Relaxed structures from a DFT study of atomic C adsorbed on Ru(10-11)

They can include metastable forms and reference structures, such as a clean host or a free molecule. Learned potentials proposed many of the starting structures, and made any amorphous part.

A slab (CRu56), relaxed in rev-vdW-DF2 with the first 28 atoms held:
57
Lattice="9.7555 0 0 -4.8777 9.4871 0 0 0 20" pbc="T T F"
Ru 3.493 0 6
Ru 8.371 1.355 6
Ru 3.493 2.711 6
Ru -1.385 4.066 6
Ru 3.493 5.421 6
Ru -1.385 6.777 6
Ru 3.493 8.132 6
Ru 0.866 0 6.343
Ru 5.743 1.355 6.343
Ru 0.866 2.711 6.343
Ru 5.744 4.066 6.343
Ru 0.866 5.421 6.343
Ru 5.744 6.777 6.343
Ru 0.866 8.132 6.343
Ru 7.241 0 8.058
Ru 2.363 1.355 8.058
Ru 7.241 2.711 8.058
Ru 2.363 4.066 8.058
Ru -2.515 5.421 8.058
Ru 2.363 6.777 8.058
Ru -2.515 8.132 8.058
Ru 4.614 0 8.401
Ru -0.264 1.355 8.401
Ru 4.614 2.711 8.401
Ru -0.264 4.066 8.401
Ru 4.614 5.421 8.401
Ru -0.264 6.777 8.401
Ru 4.614 8.132 8.401
Ru 1.242 0.005 10.145
Ru 6.102 1.36 10.141
Ru 1.226 2.718 10.147
Ru 6.107 6.784 10.144
Ru 1.226 8.138 10.141
Ru 6.091 4.071 10.154
Ru 1.216 5.429 10.155
Ru 8.353 0.005 10.471
Ru 3.479 1.367 10.478
Ru 8.352 2.717 10.491
Ru 3.47 4.084 10.482
Ru -1.406 5.414 10.484
Ru 3.474 6.777 10.487
Ru -1.397 8.132 10.476
Ru 4.996 0.005 12.138
Ru 4.98 2.713 12.145
Ru 0.126 4.073 12.142
Ru 5.011 5.429 12.141
Ru 0.105 6.787 12.143
Ru 0.186 1.379 12.201
Ru 5.064 8.118 12.2
Ru 2.398 0.006 12.433
Ru 2.355 2.735 12.441
Ru 7.206 4.063 12.422
Ru 2.331 5.43 12.426
Ru -2.52 6.77 12.442
Ru 7.206 1.418 12.473
Ru 2.331 8.079 12.475
C 8.588 0.003 12.851

A slab (CRu56), relaxed in rev-vdW-DF2 with the first 28 atoms held:
57
Lattice="9.7555 0 0 -4.8777 9.4871 0 0 0 20" pbc="T T F"
Ru 3.493 0 6
Ru 8.371 1.355 6
Ru 3.493 2.711 6
Ru -1.385 4.066 6
Ru 3.493 5.421 6
Ru -1.385 6.777 6
Ru 3.493 8.132 6
Ru 0.866 0 6.343
Ru 5.743 1.355 6.343
Ru 0.866 2.711 6.343
Ru 5.744 4.066 6.343
Ru 0.866 5.421 6.343
Ru 5.744 6.777 6.343
Ru 0.866 8.132 6.343
Ru 7.241 0 8.058
Ru 2.363 1.355 8.058
Ru 7.241 2.711 8.058
Ru 2.363 4.066 8.058
Ru -2.515 5.421 8.058
Ru 2.363 6.777 8.058
Ru -2.515 8.132 8.058
Ru 4.614 0 8.401
Ru -0.264 1.355 8.401
Ru 4.614 2.711 8.401
Ru -0.264 4.066 8.401
Ru 4.614 5.421 8.401
Ru -0.264 6.777 8.401
Ru 4.614 8.132 8.401
Ru 1.231 8.136 10.144
Ru 1.234 0.018 10.175
Ru 6.103 1.354 10.15
Ru 1.227 2.716 10.152
Ru 6.106 4.07 10.153
Ru 1.226 5.439 10.151
Ru 6.114 6.77 10.172
Ru 3.487 1.377 10.444
Ru -1.389 5.406 10.447
Ru 8.361 0.014 10.478
Ru 8.351 2.717 10.483
Ru 3.473 4.071 10.485
Ru 3.49 6.77 10.481
Ru -1.402 8.136 10.479
Ru 5 0.011 12.136
Ru 0.113 1.416 12.149
Ru 5.005 2.698 12.137
Ru 0.129 4.091 12.14
Ru 4.995 5.372 12.148
Ru 0.114 6.778 12.135
Ru 4.951 8.14 12.196
Ru 7.226 1.345 12.425
Ru 2.335 2.739 12.426
Ru 7.215 4.041 12.431
Ru 2.349 5.441 12.425
Ru 2.332 8.135 12.414
Ru 2.396 0.105 12.546
Ru -2.486 6.678 12.547
C -3.327 8.137 13.456
